Relaxed point defects in RuZnNi6 (Fm-3m)

Each is one defect in a periodic cell, named by the atoms that it adds and removes. Nearby atoms may have rearranged, and its site needn't be the most stable one. Unless it was free, the lattice is the bulk crystal's, which may come from another functional.

One interstitial H atom (HNi48Ru8Zn8, net moment 44.5 μB), relaxed in r2SCAN with the lattice free:
65
Lattice="7.1352 0 -7.1352 -7.1352 -7.1352 0 0 7.1352 -7.1352" pbc="T T T"
Ni 1.773 1.772 -14.263
Ni 5.343 5.342 -14.263
Ru 7.127 7.124 -14.265
Ni -0.007 1.772 -12.483
Ni 3.557 1.772 -12.479
Ni 1.775 3.556 -12.481
Ni 5.343 3.558 -12.479
Ni 3.559 5.34 -12.481
Ni 5.343 7.122 -12.483
Zn -0.006 -0.015 -10.7
Ru 3.559 -0.012 -10.697
Ni 1.777 1.772 -10.699
Ni 5.343 1.772 -10.696
Zn 3.559 3.556 -10.697
Ru 7.127 3.556 -10.697
Ni 1.775 5.34 -10.697
Ni 5.343 5.338 -10.699
Ni 1.773 -3.577 -8.914
Ni -0.007 -1.798 -8.914
Ni 3.557 -1.793 -8.914
Ni -1.792 -0.041 -8.913
Ni 1.777 -0.014 -8.914
Ni 5.343 -0.01 -8.913
H -1.792 1.772 -8.913
Ni 0.021 1.772 -8.913
Ni 3.56 1.772 -8.913
Ni 7.125 1.772 -8.913
Ni 1.777 3.558 -8.913
Ni 5.343 3.555 -8.913
Ni -0.007 5.342 -8.913
Ni 3.557 5.338 -8.913
Ni 1.773 7.122 -8.913
Zn -0.009 -3.58 -7.13
Ru 3.549 -3.569 -7.12
Ni -1.793 -1.798 -7.128
Ni 1.775 -1.795 -7.13
Zn -3.579 -0.015 -7.126
Ru 0.001 -0.022 -7.12
Zn 3.559 -0.011 -7.13
Ni -1.792 1.772 -7.1
Ni 1.777 1.772 -7.128
Ni 5.343 1.772 -7.131
Zn -0.006 3.559 -7.126
Ru 3.559 3.556 -7.13
Ni 1.775 5.34 -7.128
Ni -1.793 -3.577 -5.348
Ni -3.577 -1.795 -5.346
Ni -0.009 -1.795 -5.346
Ni -5.36 -0.013 -5.346
Ni -1.793 -0.014 -5.344
Ni 1.775 -0.012 -5.346
Ni -0.007 1.772 -5.344
Ni 3.557 1.772 -5.348
Ni 1.775 3.557 -5.346
Ni -0.007 5.34 -5.346
Ni -1.792 -5.363 -3.592
Zn -3.579 -3.576 -3.565
Ru 0.001 -3.569 -3.572
Ni -5.36 -1.795 -3.563
Ni -1.793 -1.793 -3.564
Zn -0.009 -0.011 -3.562
Ru 3.549 -0.022 -3.572
Ni 1.773 1.772 -3.564
Ni -3.606 -5.363 -1.778
Ni -1.792 -3.55 -1.778
